Relaxed surfaces of TaIrPd4Pb2 (I4/mmm)

Miller indices refer to the conventional cell with roughly a = 3.9 Å, c = 20.8 Å. A slab's termination, or an adsorbate's site, needn't be the most stable one. Unless it was free, the lattice is the bulk crystal's, which may come from another functional.

A (001) slab (2 Ir, 4 Pb, 8 Pd and 2 Ta atoms), relaxed in r2SCAN:
16
Lattice="3.8856 0 0 0 3.8856 0 0 0 33.4237" pbc="T T F"
Pb 0 0 7.501
Pd 1.943 0 9.534
Pd 0 1.943 9.534
Ir 0 0 11.515
Ta 1.943 1.943 11.488
Pd 1.943 0 13.469
Pd 0 1.943 13.469
Pb 0 0 15.525
Pb 1.943 1.943 17.899
Pd 1.943 0 19.955
Pd 0 1.943 19.955
Ta 0 0 21.936
Ir 1.943 1.943 21.909
Pd 1.943 0 23.89
Pd 0 1.943 23.89
Pb 1.943 1.943 25.922
